Relaxed structures from a DFT study of an adlayer of SiH3 on Si-terminated ZrSi2(021) (axes c < a < b)

They can include metastable forms and reference structures, such as a clean host or a free molecule. Learned potentials proposed many of the starting structures, and made any amorphous part.

A slab (H3Si37Zr18), relaxed in rev-vdW-DF2 with the first 30 atoms held:
58
Lattice="9.9472 0 0 -3.7619 9.2084 0 0 0 25" pbc="T T F"
Si 2.498 0.55 6
Si 4.559 3.619 6
Si 6.621 6.689 6
Si 7.399 1.712 6.352
Si -0.487 4.781 6.352
Si 1.575 7.851 6.352
Zr 9.669 0.187 7.045
Zr 1.783 3.256 7.045
Zr 3.845 6.326 7.045
Zr 4.782 1.242 7.301
Zr 6.844 4.311 7.301
Zr -1.041 7.381 7.301
Si -0.833 2.787 7.994
Si 1.229 5.856 7.994
Si 3.291 8.926 7.994
Si 2.007 0.879 8.345
Si 4.068 3.949 8.345
Si 6.13 7.018 8.345
Si 5.917 2.707 9.291
Si -1.969 5.777 9.291
Si 0.093 8.846 9.291
Si 8.756 0.8 9.642
Si 0.871 3.869 9.642
Si 2.932 6.939 9.642
Zr 3.141 2.345 10.335
Zr 5.202 5.414 10.335
Zr -2.683 8.484 10.335
Zr 6.14 0.33 10.591
Zr 8.202 3.4 10.591
Zr 0.316 6.469 10.591
Si 0.507 1.878 11.274
Si 2.568 4.957 11.28
Si 4.639 8.029 11.274
Si 5.427 3.036 11.64
Si -2.474 6.127 11.66
Si -0.422 9.181 11.66
Si 7.243 1.817 12.59
Si -0.64 4.891 12.583
Si 1.415 7.952 12.583
Si 2.251 2.914 13.014
Si 4.339 6.022 13.014
Si -3.547 9.064 13.008
Zr 4.578 1.363 13.62
Zr 6.655 4.455 13.62
Zr -1.252 7.522 13.652
Zr -0.385 2.484 13.863
Zr 1.659 5.567 13.872
Zr 3.741 8.626 13.863
Si 3.992 4 14.397
Si 1.821 0.982 14.549
Si 5.965 7.152 14.548
Si 7.027 1.961 14.926
Si -0.874 5.013 14.918
Si 1.214 8.121 14.918
H 1.744 5.507 16.025
Si 3.004 4.665 16.392
H 2.447 3.552 17.213
H 3.822 5.607 17.207

A slab (H3Si37Zr18), relaxed in rev-vdW-DF2 with the first 30 atoms held:
58
Lattice="9.9472 0 0 -3.7619 9.2084 0 0 0 25" pbc="T T F"
Si 2.498 0.55 6
Si 4.559 3.619 6
Si 6.621 6.689 6
Si 7.399 1.712 6.352
Si -0.487 4.781 6.352
Si 1.575 7.851 6.352
Zr 9.669 0.187 7.045
Zr 1.783 3.256 7.045
Zr 3.845 6.326 7.045
Zr 4.782 1.242 7.301
Zr 6.844 4.311 7.301
Zr -1.041 7.381 7.301
Si -0.833 2.787 7.994
Si 1.229 5.856 7.994
Si 3.291 8.926 7.994
Si 2.007 0.879 8.345
Si 4.068 3.949 8.345
Si 6.13 7.018 8.345
Si 5.917 2.707 9.291
Si -1.969 5.777 9.291
Si 0.093 8.846 9.291
Si 8.756 0.8 9.642
Si 0.871 3.869 9.642
Si 2.932 6.939 9.642
Zr 3.141 2.345 10.335
Zr 5.202 5.414 10.335
Zr -2.683 8.484 10.335
Zr 6.14 0.33 10.591
Zr 8.202 3.4 10.591
Zr 0.316 6.469 10.591
Si 0.515 1.888 11.263
Si 2.568 4.956 11.269
Si 4.642 8.027 11.29
Si 5.393 3.049 11.658
Si -2.471 6.131 11.663
Si -0.442 9.192 11.68
Si 7.224 1.822 12.576
Si -0.663 4.906 12.596
Si 1.379 7.973 12.597
Si 2.263 2.959 12.967
Si 4.276 5.958 12.987
Si -3.558 9.097 12.997
Zr 6.623 4.444 13.616
Zr 4.551 1.4 13.65
Zr -1.265 7.531 13.747
Zr -0.394 2.485 13.848
Zr 3.709 8.64 13.826
Zr 1.664 5.562 13.861
Si 5.943 7.136 14.404
Si 1.851 1.095 14.512
Si 3.872 4.058 14.54
Si 7.031 1.951 14.911
Si -0.866 4.985 14.933
Si 1.228 8.1 14.941
H -1.326 7.652 15.888
Si -2.825 7.547 16.356
H -3.077 8.822 17.094
H 7.163 6.382 17.29

A slab (H3Si37Zr18), relaxed in rev-vdW-DF2 with the first 30 atoms held:
58
Lattice="9.9472 0 0 -3.7619 9.2084 0 0 0 25" pbc="T T F"
Si 2.498 0.55 6
Si 4.559 3.619 6
Si 6.621 6.689 6
Si 7.399 1.712 6.352
Si -0.487 4.781 6.352
Si 1.575 7.851 6.352
Zr 9.669 0.187 7.045
Zr 1.783 3.256 7.045
Zr 3.845 6.326 7.045
Zr 4.782 1.242 7.301
Zr 6.844 4.311 7.301
Zr -1.041 7.381 7.301
Si -0.833 2.787 7.994
Si 1.229 5.856 7.994
Si 3.291 8.926 7.994
Si 2.007 0.879 8.345
Si 4.068 3.949 8.345
Si 6.13 7.018 8.345
Si 5.917 2.707 9.291
Si -1.969 5.777 9.291
Si 0.093 8.846 9.291
Si 8.756 0.8 9.642
Si 0.871 3.869 9.642
Si 2.932 6.939 9.642
Zr 3.141 2.345 10.335
Zr 5.202 5.414 10.335
Zr -2.683 8.484 10.335
Zr 6.14 0.33 10.591
Zr 8.202 3.4 10.591
Zr 0.316 6.469 10.591
Si 0.515 1.89 11.275
Si 2.568 4.947 11.275
Si 4.63 8.026 11.28
Si -2.459 6.106 11.64
Si 5.401 3.043 11.66
Si -0.413 9.197 11.66
Si 7.239 1.813 12.583
Si -0.643 4.886 12.59
Si 1.421 7.961 12.583
Si 2.275 2.926 13.007
Si 4.312 5.984 13.014
Si -3.547 9.092 13.014
Zr 6.639 4.433 13.62
Zr -1.231 7.525 13.62
Zr 4.572 1.384 13.652
Zr -0.384 2.487 13.864
Zr 1.676 5.553 13.864
Zr 3.72 8.637 13.874
Si 6.053 7.07 14.397
Si 1.841 1.014 14.549
Si 3.88 4.051 14.549
Si 7.036 1.984 14.917
Si -0.859 5.031 14.926
Si 1.187 8.083 14.918
H 3.807 8.579 16.03
Si 5.065 7.732 16.393
H 4.504 6.617 17.207
H 5.887 8.666 17.214

A slab (H3Si37Zr18), relaxed in rev-vdW-DF2 with the first 30 atoms held:
58
Lattice="9.9472 0 0 -3.7619 9.2084 0 0 0 25" pbc="T T F"
Si 2.498 0.55 6
Si 4.559 3.619 6
Si 6.621 6.689 6
Si 7.399 1.712 6.352
Si -0.487 4.781 6.352
Si 1.575 7.851 6.352
Zr 9.669 0.187 7.045
Zr 1.783 3.256 7.045
Zr 3.845 6.326 7.045
Zr 4.782 1.242 7.301
Zr 6.844 4.311 7.301
Zr -1.041 7.381 7.301
Si -0.833 2.787 7.994
Si 1.229 5.856 7.994
Si 3.291 8.926 7.994
Si 2.007 0.879 8.345
Si 4.068 3.949 8.345
Si 6.13 7.018 8.345
Si 5.917 2.707 9.291
Si -1.969 5.777 9.291
Si 0.093 8.846 9.291
Si 8.756 0.8 9.642
Si 0.871 3.869 9.642
Si 2.932 6.939 9.642
Zr 3.141 2.345 10.335
Zr 5.202 5.414 10.335
Zr -2.683 8.484 10.335
Zr 6.14 0.33 10.591
Zr 8.202 3.4 10.591
Zr 0.316 6.469 10.591
Si 0.509 1.882 11.277
Si 2.574 4.956 11.276
Si 4.635 8.022 11.265
Si 5.401 3.04 11.648
Si -0.41 9.198 11.648
Si -2.476 6.118 11.669
Si 7.229 1.825 12.594
Si -0.634 4.879 12.632
Si 1.406 7.966 12.594
Si 2.244 2.947 12.989
Si 4.318 6.035 12.982
Si -3.592 9.068 12.982
Zr 4.56 1.391 13.648
Zr 6.575 4.45 13.614
Zr -1.271 7.578 13.615
Zr -0.381 2.479 13.878
Zr 1.684 5.555 13.877
Zr 3.721 8.637 13.857
Si 1.855 0.933 14.417
Si 3.961 4.069 14.415
Si 5.92 7.16 14.533
Si 7.028 1.966 14.935
Si 1.201 8.098 14.936
Si -1.142 5.221 14.983
H 0.62 2.565 15.754
H 1.982 4.599 15.755
Si 0.505 4.116 16.1
H 0.466 4.145 17.587

A slab (H6Si38Zr18), relaxed in rev-vdW-DF2 with the first 30 atoms held:
62
Lattice="9.9472 0 0 -3.7619 9.2084 0 0 0 25" pbc="T T F"
Si 2.498 0.55 6
Si 4.559 3.619 6
Si 6.621 6.689 6
Si 7.399 1.712 6.352
Si -0.487 4.781 6.352
Si 1.575 7.851 6.352
Zr 9.669 0.187 7.045
Zr 1.783 3.256 7.045
Zr 3.845 6.326 7.045
Zr 4.782 1.242 7.301
Zr 6.844 4.311 7.301
Zr -1.041 7.381 7.301
Si -0.833 2.787 7.994
Si 1.229 5.856 7.994
Si 3.291 8.926 7.994
Si 2.007 0.879 8.345
Si 4.068 3.949 8.345
Si 6.13 7.018 8.345
Si 5.917 2.707 9.291
Si -1.969 5.777 9.291
Si 0.093 8.846 9.291
Si 8.756 0.8 9.642
Si 0.871 3.869 9.642
Si 2.932 6.939 9.642
Zr 3.141 2.345 10.335
Zr 5.202 5.414 10.335
Zr -2.683 8.484 10.335
Zr 6.14 0.33 10.591
Zr 8.202 3.4 10.591
Zr 0.316 6.469 10.591
Si 0.508 1.886 11.267
Si 2.56 4.951 11.277
Si 4.632 8.036 11.277
Si 5.433 3.022 11.636
Si -2.443 6.105 11.636
Si -0.406 9.181 11.654
Si 7.257 1.8 12.577
Si -0.622 4.879 12.577
Si 1.437 7.944 12.575
Si 2.26 2.904 13.007
Si 4.313 6.012 13.029
Si -3.534 9.087 13.008
Zr 4.586 1.354 13.625
Zr 6.661 4.435 13.606
Zr -1.22 7.519 13.625
Zr -0.384 2.485 13.845
Zr 1.659 5.562 13.873
Zr 3.726 8.638 13.874
Si 3.991 3.972 14.405
Si 6.079 7.081 14.406
Si 1.842 0.99 14.549
Si 7.032 1.988 14.908
Si -0.881 5.015 14.908
Si 1.19 8.109 14.907
H 1.732 5.468 16.035
H 3.841 8.607 16.036
Si 2.858 4.444 16.381
Si 5.216 7.954 16.381
H 2.14 3.278 16.967
H 6.024 9.063 16.961
H 3.638 5.163 17.427
H 4.848 6.965 17.433

A slab (H6Si38Zr18), relaxed in rev-vdW-DF2 with the first 30 atoms held:
62
Lattice="9.9472 0 0 -3.7619 9.2084 0 0 0 25" pbc="T T F"
Si 2.498 0.55 6
Si 4.559 3.619 6
Si 6.621 6.689 6
Si 7.399 1.712 6.352
Si -0.487 4.781 6.352
Si 1.575 7.851 6.352
Zr 9.669 0.187 7.045
Zr 1.783 3.256 7.045
Zr 3.845 6.326 7.045
Zr 4.782 1.242 7.301
Zr 6.844 4.311 7.301
Zr -1.041 7.381 7.301
Si -0.833 2.787 7.994
Si 1.229 5.856 7.994
Si 3.291 8.926 7.994
Si 2.007 0.879 8.345
Si 4.068 3.949 8.345
Si 6.13 7.018 8.345
Si 5.917 2.707 9.291
Si -1.969 5.777 9.291
Si 0.093 8.846 9.291
Si 8.756 0.8 9.642
Si 0.871 3.869 9.642
Si 2.932 6.939 9.642
Zr 3.141 2.345 10.335
Zr 5.202 5.414 10.335
Zr -2.683 8.484 10.335
Zr 6.14 0.33 10.591
Zr 8.202 3.4 10.591
Zr 0.316 6.469 10.591
Si 0.499 1.889 11.267
Si 2.584 4.968 11.285
Si 4.631 8.027 11.256
Si -0.397 9.167 11.633
Si 5.432 3.062 11.659
Si 7.445 6.108 11.677
Si 7.244 1.826 12.585
Si -0.671 4.888 12.589
Si 1.419 7.95 12.574
Si 2.209 2.916 12.981
Si 4.35 6.025 13.005
Si -3.574 9.069 12.979
Zr 4.59 1.374 13.597
Zr -1.256 7.508 13.625
Zr 6.637 4.45 13.76
Zr 1.656 5.572 13.823
Zr 3.737 8.615 13.832
Zr -0.412 2.491 13.868
Si 1.933 0.927 14.393
Si 3.9 4.063 14.399
Si 5.981 7.214 14.539
Si 7.005 1.892 14.92
Si -0.824 5.053 14.928
Si 1.203 8.093 14.909
H 6.563 4.561 15.919
H -0.324 2.429 16.032
Si 0.975 1.645 16.385
Si 5.063 4.449 16.366
H 1.791 2.647 17.133
H 4.804 5.713 17.121
H 0.495 0.553 17.28
H 5.083 3.271 17.286

A slab (H6Si38Zr18), relaxed in rev-vdW-DF2 with the first 30 atoms held:
62
Lattice="9.9472 0 0 -3.7619 9.2084 0 0 0 25" pbc="T T F"
Si 2.498 0.55 6
Si 4.559 3.619 6
Si 6.621 6.689 6
Si 7.399 1.712 6.352
Si -0.487 4.781 6.352
Si 1.575 7.851 6.352
Zr 9.669 0.187 7.045
Zr 1.783 3.256 7.045
Zr 3.845 6.326 7.045
Zr 4.782 1.242 7.301
Zr 6.844 4.311 7.301
Zr -1.041 7.381 7.301
Si -0.833 2.787 7.994
Si 1.229 5.856 7.994
Si 3.291 8.926 7.994
Si 2.007 0.879 8.345
Si 4.068 3.949 8.345
Si 6.13 7.018 8.345
Si 5.917 2.707 9.291
Si -1.969 5.777 9.291
Si 0.093 8.846 9.291
Si 8.756 0.8 9.642
Si 0.871 3.869 9.642
Si 2.932 6.939 9.642
Zr 3.141 2.345 10.335
Zr 5.202 5.414 10.335
Zr -2.683 8.484 10.335
Zr 6.14 0.33 10.591
Zr 8.202 3.4 10.591
Zr 0.316 6.469 10.591
Si 0.513 1.894 11.273
Si 2.564 4.948 11.274
Si 4.626 8.028 11.266
Si 5.408 3.022 11.642
Si -2.446 6.098 11.646
Si -0.39 9.198 11.642
Si 7.246 1.806 12.585
Si -0.619 4.871 12.627
Si 1.43 7.956 12.585
Si 2.263 2.935 13
Si 4.3 6.008 12.989
Si -3.573 9.095 12.989
Zr 6.587 4.422 13.585
Zr -1.241 7.577 13.585
Zr 4.572 1.383 13.658
Zr -0.375 2.483 13.877
Zr 1.683 5.547 13.879
Zr 3.713 8.642 13.865
Si 1.879 0.929 14.441
Si 3.974 4.048 14.442
Si 6.043 7.077 14.371
Si 7.042 1.99 14.923
Si 1.183 8.076 14.923
Si -1.141 5.221 14.983
H 0.612 2.563 15.753
H 1.979 4.605 15.757
H 3.813 8.577 16.028
Si 0.503 4.114 16.097
Si 5.073 7.732 16.375
H 4.524 6.619 17.203
H 5.899 8.666 17.197
H 0.478 4.128 17.587

A slab (H9Si39Zr18), relaxed in rev-vdW-DF2 with the first 30 atoms held:
66
Lattice="9.9472 0 0 -3.7619 9.2084 0 0 0 25" pbc="T T F"
Si 2.498 0.55 6
Si 4.559 3.619 6
Si 6.621 6.689 6
Si 7.399 1.712 6.352
Si -0.487 4.781 6.352
Si 1.575 7.851 6.352
Zr 9.669 0.187 7.045
Zr 1.783 3.256 7.045
Zr 3.845 6.326 7.045
Zr 4.782 1.242 7.301
Zr 6.844 4.311 7.301
Zr -1.041 7.381 7.301
Si -0.833 2.787 7.994
Si 1.229 5.856 7.994
Si 3.291 8.926 7.994
Si 2.007 0.879 8.345
Si 4.068 3.949 8.345
Si 6.13 7.018 8.345
Si 5.917 2.707 9.291
Si -1.969 5.777 9.291
Si 0.093 8.846 9.291
Si 8.756 0.8 9.642
Si 0.871 3.869 9.642
Si 2.932 6.939 9.642
Zr 3.141 2.345 10.335
Zr 5.202 5.414 10.335
Zr -2.683 8.484 10.335
Zr 6.14 0.33 10.591
Zr 8.202 3.4 10.591
Zr 0.316 6.469 10.591
Si 0.496 1.894 11.26
Si 2.582 4.968 11.289
Si 4.626 8.021 11.263
Si 5.453 3.061 11.637
Si -0.388 9.163 11.637
Si 7.452 6.087 11.65
Si 7.255 1.811 12.583
Si -0.662 4.877 12.586
Si 1.436 7.939 12.616
Si 2.194 2.925 12.974
Si 4.336 6.013 13.007
Si -3.59 9.08 12.961
Zr 4.575 1.427 13.554
Zr -1.313 7.498 13.577
Zr 6.647 4.445 13.738
Zr -0.425 2.497 13.868
Zr 1.665 5.569 13.854
Zr 3.744 8.601 13.853
Si 1.915 0.933 14.373
Si 3.922 4.014 14.379
Si 6.055 7.193 14.453
Si 6.991 1.879 14.918
Si -0.83 5.066 14.924
Si 0.89 8.308 14.966
H 4.018 7.65 15.734
H 2.477 5.682 15.811
H 6.59 4.56 15.911
H -0.32 2.438 16.037
Si 2.529 7.226 16.096
Si 5.108 4.342 16.349
Si 0.991 1.668 16.372
H 1.807 2.678 17.111
H 4.803 5.588 17.133
H 0.528 0.582 17.284
H 5.185 3.171 17.273
H 2.504 7.288 17.584

A slab (H9Si39Zr18), relaxed in rev-vdW-DF2 with the first 30 atoms held:
66
Lattice="9.9472 0 0 -3.7619 9.2084 0 0 0 25" pbc="T T F"
Si 2.498 0.55 6
Si 4.559 3.619 6
Si 6.621 6.689 6
Si 7.399 1.712 6.352
Si -0.487 4.781 6.352
Si 1.575 7.851 6.352
Zr 9.669 0.187 7.045
Zr 1.783 3.256 7.045
Zr 3.845 6.326 7.045
Zr 4.782 1.242 7.301
Zr 6.844 4.311 7.301
Zr -1.041 7.381 7.301
Si -0.833 2.787 7.994
Si 1.229 5.856 7.994
Si 3.291 8.926 7.994
Si 2.007 0.879 8.345
Si 4.068 3.949 8.345
Si 6.13 7.018 8.345
Si 5.917 2.707 9.291
Si -1.969 5.777 9.291
Si 0.093 8.846 9.291
Si 8.756 0.8 9.642
Si 0.871 3.869 9.642
Si 2.932 6.939 9.642
Zr 3.141 2.345 10.335
Zr 5.202 5.414 10.335
Zr -2.683 8.484 10.335
Zr 6.14 0.33 10.591
Zr 8.202 3.4 10.591
Zr 0.316 6.469 10.591
Si 0.511 1.886 11.26
Si 2.559 4.948 11.276
Si 4.632 8.033 11.264
Si 5.427 3.014 11.643
Si -2.438 6.101 11.633
Si -0.401 9.192 11.666
Si 7.256 1.798 12.575
Si -0.615 4.873 12.585
Si 1.447 7.957 12.598
Si 2.262 2.892 13.03
Si 4.317 6.012 13.016
Si -3.552 9.072 12.981
Zr 6.669 4.425 13.601
Zr -1.24 7.518 13.605
Zr 4.585 1.366 13.687
Zr -0.375 2.475 13.834
Zr 3.737 8.622 13.85
Zr 1.664 5.557 13.877
Si 4.006 3.997 14.392
Si 6.083 7.072 14.393
Si 1.789 0.928 14.522
Si 7.078 1.984 14.909
Si -0.901 5.015 14.918
Si 1.243 7.997 14.985
H 4.263 1.716 15.755
H 1.691 5.381 16.032
H 3.842 8.6 16.003
Si 2.87 4.423 16.374
Si 5.214 7.947 16.362
Si 4.466 0.388 16.553
H 2.216 3.209 16.945
H 6.021 9.045 16.966
H 3.171 0.245 17.288
H 3.604 5.168 17.435
H 4.823 6.954 17.403
H 5.592 0.709 17.491

A slab (H9Si39Zr18), relaxed in rev-vdW-DF2 with the first 30 atoms held:
66
Lattice="9.9472 0 0 -3.7619 9.2084 0 0 0 25" pbc="T T F"
Si 2.498 0.55 6
Si 4.559 3.619 6
Si 6.621 6.689 6
Si 7.399 1.712 6.352
Si -0.487 4.781 6.352
Si 1.575 7.851 6.352
Zr 9.669 0.187 7.045
Zr 1.783 3.256 7.045
Zr 3.845 6.326 7.045
Zr 4.782 1.242 7.301
Zr 6.844 4.311 7.301
Zr -1.041 7.381 7.301
Si -0.833 2.787 7.994
Si 1.229 5.856 7.994
Si 3.291 8.926 7.994
Si 2.007 0.879 8.345
Si 4.068 3.949 8.345
Si 6.13 7.018 8.345
Si 5.917 2.707 9.291
Si -1.969 5.777 9.291
Si 0.093 8.846 9.291
Si 8.756 0.8 9.642
Si 0.871 3.869 9.642
Si 2.932 6.939 9.642
Zr 3.141 2.345 10.335
Zr 5.202 5.414 10.335
Zr -2.683 8.484 10.335
Zr 6.14 0.33 10.591
Zr 8.202 3.4 10.591
Zr 0.316 6.469 10.591
Si 0.497 1.878 11.265
Si 2.571 4.961 11.27
Si 4.629 8.02 11.259
Si -0.388 9.158 11.635
Si 5.451 3.042 11.654
Si -2.48 6.106 11.66
Si 7.275 1.822 12.608
Si -0.635 4.875 12.578
Si 1.436 7.936 12.581
Si 2.244 2.934 13.015
Si 4.349 6.002 13.022
Si -3.561 9.05 12.986
Zr 4.581 1.353 13.589
Zr -1.233 7.488 13.621
Zr 6.661 4.468 13.697
Zr 3.746 8.61 13.838
Zr -0.388 2.478 13.851
Zr 1.673 5.569 13.852
Si 1.929 0.89 14.385
Si 3.977 3.967 14.395
Si 5.966 7.16 14.539
Si -0.824 5.047 14.911
Si 1.192 8.124 14.913
Si 7.062 1.81 15.002
H 6.369 4.811 15.775
H -0.298 2.405 16.016
H 1.792 5.599 16.005
Si 0.803 1.356 16.365
Si 3.111 4.854 16.367
Si 6.638 3.475 16.544
H 0.067 0.203 16.955
H 3.981 5.912 16.958
H 5.376 3.326 17.341
H 1.601 2.055 17.411
H 2.666 3.89 17.41
H 7.789 3.776 17.452

A slab (H9Si39Zr18), relaxed in rev-vdW-DF2 with the first 30 atoms held:
66
Lattice="9.9472 0 0 -3.7619 9.2084 0 0 0 25" pbc="T T F"
Si 2.498 0.55 6
Si 4.559 3.619 6
Si 6.621 6.689 6
Si 7.399 1.712 6.352
Si -0.487 4.781 6.352
Si 1.575 7.851 6.352
Zr 9.669 0.187 7.045
Zr 1.783 3.256 7.045
Zr 3.845 6.326 7.045
Zr 4.782 1.242 7.301
Zr 6.844 4.311 7.301
Zr -1.041 7.381 7.301
Si -0.833 2.787 7.994
Si 1.229 5.856 7.994
Si 3.291 8.926 7.994
Si 2.007 0.879 8.345
Si 4.068 3.949 8.345
Si 6.13 7.018 8.345
Si 5.917 2.707 9.291
Si -1.969 5.777 9.291
Si 0.093 8.846 9.291
Si 8.756 0.8 9.642
Si 0.871 3.869 9.642
Si 2.932 6.939 9.642
Zr 3.141 2.345 10.335
Zr 5.202 5.414 10.335
Zr -2.683 8.484 10.335
Zr 6.14 0.33 10.591
Zr 8.202 3.4 10.591
Zr 0.316 6.469 10.591
Si 0.5 1.893 11.263
Si 2.56 4.96 11.264
Si 4.631 8.025 11.282
Si 5.439 3.03 11.633
Si -2.452 6.101 11.633
Si -0.387 9.166 11.633
Si 7.262 1.808 12.565
Si -0.626 4.875 12.571
Si 1.434 7.941 12.565
Si 2.252 2.943 13.022
Si 4.315 5.998 13.012
Si -3.559 9.084 13.013
Zr 4.595 1.368 13.612
Zr 6.665 4.439 13.606
Zr -1.227 7.499 13.606
Zr -0.404 2.507 13.847
Zr 1.649 5.565 13.848
Zr 3.716 8.639 13.814
Si 1.933 0.915 14.408
Si 4.008 4.004 14.41
Si 6.003 7.103 14.417
Si 7.009 1.946 14.894
Si -0.889 5.052 14.899
Si 1.21 8.123 14.895
H -0.288 2.529 15.998
H 1.677 5.447 15.999
Si 0.784 1.454 16.357
Si 3.084 4.876 16.359
Si 6.387 6.851 16.736
H 3.799 6.043 16.944
H -0.017 0.353 16.955
H 6.409 5.38 17.033
H -2.187 7.385 17.021
H 1.575 2.13 17.421
H 2.768 3.897 17.436
H 5.424 7.509 17.675

A slab (H12Si40Zr18), relaxed in rev-vdW-DF2 with the first 30 atoms held:
70
Lattice="9.9472 0 0 -3.7619 9.2084 0 0 0 25" pbc="T T F"
Si 2.498 0.55 6
Si 4.559 3.619 6
Si 6.621 6.689 6
Si 7.399 1.712 6.352
Si -0.487 4.781 6.352
Si 1.575 7.851 6.352
Zr 9.669 0.187 7.045
Zr 1.783 3.256 7.045
Zr 3.845 6.326 7.045
Zr 4.782 1.242 7.301
Zr 6.844 4.311 7.301
Zr -1.041 7.381 7.301
Si -0.833 2.787 7.994
Si 1.229 5.856 7.994
Si 3.291 8.926 7.994
Si 2.007 0.879 8.345
Si 4.068 3.949 8.345
Si 6.13 7.018 8.345
Si 5.917 2.707 9.291
Si -1.969 5.777 9.291
Si 0.093 8.846 9.291
Si 8.756 0.8 9.642
Si 0.871 3.869 9.642
Si 2.932 6.939 9.642
Zr 3.141 2.345 10.335
Zr 5.202 5.414 10.335
Zr -2.683 8.484 10.335
Zr 6.14 0.33 10.591
Zr 8.202 3.4 10.591
Zr 0.316 6.469 10.591
Si 0.513 1.887 11.249
Si 2.568 4.953 11.261
Si 4.637 8.038 11.265
Si -2.44 6.113 11.637
Si 5.434 3.008 11.651
Si -0.408 9.19 11.671
Si 7.263 1.775 12.595
Si -0.616 4.885 12.57
Si 1.424 7.935 12.596
Si 2.288 2.932 12.999
Si 4.315 6.019 12.996
Si -3.538 9.08 13.005
Zr 6.675 4.457 13.578
Zr 4.575 1.372 13.684
Zr -1.237 7.522 13.674
Zr -0.355 2.485 13.82
Zr 1.674 5.555 13.825
Zr 3.742 8.625 13.861
Si 4.024 4.031 14.381
Si 6.063 7.053 14.381
Si 1.828 1.044 14.513
Si -0.872 4.985 14.901
Si 7.197 2.001 14.976
Si 1.31 8.073 14.988
H -1.728 7.633 15.704
H 4.186 1.519 15.779
H 1.668 5.426 15.967
H 3.918 8.665 16.015
Si 2.859 4.495 16.342
Si 5.25 7.94 16.365
Si 5.512 1.86 16.533
Si -0.415 7.898 16.517
H 2.21 3.29 16.937
H 6.123 9.01 16.933
H 5.155 3.098 17.296
H -0.789 9.133 17.28
H 3.566 5.282 17.39
H -0.322 6.721 17.44
H 4.843 6.983 17.431
H 5.704 0.716 17.482

A slab (H12Si40Zr18), relaxed in rev-vdW-DF2 with the first 30 atoms held:
70
Lattice="9.9472 0 0 -3.7619 9.2084 0 0 0 25" pbc="T T F"
Si 2.498 0.55 6
Si 4.559 3.619 6
Si 6.621 6.689 6
Si 7.399 1.712 6.352
Si -0.487 4.781 6.352
Si 1.575 7.851 6.352
Zr 9.669 0.187 7.045
Zr 1.783 3.256 7.045
Zr 3.845 6.326 7.045
Zr 4.782 1.242 7.301
Zr 6.844 4.311 7.301
Zr -1.041 7.381 7.301
Si -0.833 2.787 7.994
Si 1.229 5.856 7.994
Si 3.291 8.926 7.994
Si 2.007 0.879 8.345
Si 4.068 3.949 8.345
Si 6.13 7.018 8.345
Si 5.917 2.707 9.291
Si -1.969 5.777 9.291
Si 0.093 8.846 9.291
Si 8.756 0.8 9.642
Si 0.871 3.869 9.642
Si 2.932 6.939 9.642
Zr 3.141 2.345 10.335
Zr 5.202 5.414 10.335
Zr -2.683 8.484 10.335
Zr 6.14 0.33 10.591
Zr 8.202 3.4 10.591
Zr 0.316 6.469 10.591
Si 0.497 1.887 11.259
Si 2.571 4.958 11.294
Si 4.62 8.029 11.265
Si 5.438 3.024 11.621
Si -2.432 6.081 11.646
Si -0.375 9.17 11.62
Si 7.272 1.798 12.57
Si -0.565 4.851 12.572
Si 1.449 7.937 12.562
Si 2.257 2.939 13.035
Si 4.315 6.017 13.028
Si -3.59 9.074 13.011
Zr 4.607 1.378 13.584
Zr 6.62 4.423 13.599
Zr -1.238 7.535 13.572
Zr -0.411 2.49 13.834
Zr 1.64 5.576 13.874
Zr 3.708 8.645 13.859
Si 1.937 0.901 14.355
Si 3.947 4.034 14.437
Si 6.054 7.053 14.416
Si 6.998 1.98 14.9
Si -1.032 5.049 14.929
Si 1.164 8.146 14.879
H -0.232 2.544 15.963
H 1.872 5.416 16.006
H 3.818 8.627 16.024
Si 1.018 1.68 16.323
Si 4.854 7.509 16.356
Si 0.441 5.491 16.638
Si 4.425 3.688 16.727
H 4.019 6.381 16.853
H 4.51 2.209 16.966
H 1.908 2.633 17.037
H 5.78 4.263 17.018
H 0.488 0.688 17.297
H 0.326 6.803 17.343
H 5.614 8.09 17.498
H 3.448 4.269 17.707
H 0.49 4.395 17.657

A slab (H12Si40Zr18), relaxed in rev-vdW-DF2 with the first 30 atoms held:
70
Lattice="9.9472 0 0 -3.7619 9.2084 0 0 0 25" pbc="T T F"
Si 2.498 0.55 6
Si 4.559 3.619 6
Si 6.621 6.689 6
Si 7.399 1.712 6.352
Si -0.487 4.781 6.352
Si 1.575 7.851 6.352
Zr 9.669 0.187 7.045
Zr 1.783 3.256 7.045
Zr 3.845 6.326 7.045
Zr 4.782 1.242 7.301
Zr 6.844 4.311 7.301
Zr -1.041 7.381 7.301
Si -0.833 2.787 7.994
Si 1.229 5.856 7.994
Si 3.291 8.926 7.994
Si 2.007 0.879 8.345
Si 4.068 3.949 8.345
Si 6.13 7.018 8.345
Si 5.917 2.707 9.291
Si -1.969 5.777 9.291
Si 0.093 8.846 9.291
Si 8.756 0.8 9.642
Si 0.871 3.869 9.642
Si 2.932 6.939 9.642
Zr 3.141 2.345 10.335
Zr 5.202 5.414 10.335
Zr -2.683 8.484 10.335
Zr 6.14 0.33 10.591
Zr 8.202 3.4 10.591
Zr 0.316 6.469 10.591
Si 0.509 1.884 11.249
Si 2.564 4.951 11.264
Si 4.636 8.034 11.264
Si 5.438 3.032 11.639
Si -2.437 6.108 11.658
Si -0.413 9.171 11.665
Si 7.263 1.811 12.577
Si -0.627 4.861 12.598
Si 1.439 7.915 12.586
Si 2.269 2.919 12.968
Si 4.317 6.011 13.024
Si -3.498 9.101 13.018
Zr 4.595 1.372 13.598
Zr 6.644 4.441 13.663
Zr -1.218 7.531 13.677
Zr -0.355 2.471 13.805
Zr 3.743 8.633 13.845
Zr 1.681 5.55 13.864
Si 3.985 3.941 14.383
Si 6.068 7.109 14.371
Si 1.883 1.062 14.521
Si 7.054 1.956 14.907
Si -0.737 4.971 14.993
Si 1.342 8.114 14.964
H 6.154 4.597 15.705
H -1.622 7.685 15.767
H 1.867 5.547 16.033
H 3.907 8.727 15.991
Si 2.884 4.411 16.369
Si 5.206 7.956 16.359
Si 7.491 4.779 16.517
Si -0.33 8.086 16.542
H 2.086 3.297 16.954
H 6.08 8.985 16.998
H 3.054 0.139 17.248
H 7.168 6.013 17.307
H 7.552 3.595 17.428
H 3.732 5.051 17.417
H 4.711 6.981 17.369
H -0.142 6.958 17.516
